Relaxed surfaces of SnCd5Ag2O8 (I4/mmm)

Miller indices refer to the conventional cell with roughly a = 6.7 Å, c = 9.2 Å. A slab's termination, or an adsorbate's site, needn't be the most stable one. Unless it was free, the lattice is the bulk crystal's, which may come from another functional.

A (001) slab (6 Ag, 15 Cd, 24 O and 3 Sn atoms), relaxed in r2SCAN with the first 16 atoms held:
48
Lattice="6.7531 0 0 0 6.7531 0 0 0 25.9932" pbc="T T F"
O 3.377 3.377 11.81
O 0 0 11.946
O 3.377 0 11.878
Cd 1.688 1.688 11.878
Cd 5.065 1.688 11.878
O 0 3.377 11.878
Cd 1.688 5.065 11.878
Cd 5.065 5.065 11.878
Sn 0 0 14.183
Ag 3.377 0 14.183
O 1.482 1.482 14.183
O 5.271 1.482 14.183
Ag 0 3.377 14.183
Cd 3.377 3.377 14.183
O 1.482 5.271 14.183
O 5.271 5.271 14.183
O 0.395 3.159 6.827
O 2.889 6.538 6.86
Cd 1.884 1.643 7.109
Cd 1.39 5.025 7.168
Cd 5.384 1.957 7.331
Cd 4.684 5.356 7.338
O 3.61 3.326 7.468
O 6.432 6.707 7.496
Ag 3.316 0.011 9.487
Ag 0.008 3.454 9.474
Cd 6.747 0.072 9.633
O 4.853 1.837 9.626
O 1.857 1.91 9.562
Sn 3.381 3.355 9.557
O 4.861 4.832 9.624
O 1.927 4.858 9.56
O 6.752 0 16.264
O 3.376 0.001 16.495
Cd 1.657 1.629 16.523
Cd 5.092 1.628 16.524
O 3.374 3.377 16.526
Cd 1.658 5.125 16.522
Cd 5.092 5.125 16.523
O 6.749 3.377 16.606
Sn 3.373 3.378 18.668
O 1.848 2.056 18.869
O 4.898 2.056 18.871
Cd 6.75 3.378 18.885
O 1.848 4.7 18.866
O 4.898 4.7 18.869
Ag 1.928 0.001 19.123
Ag 4.818 0.001 19.126
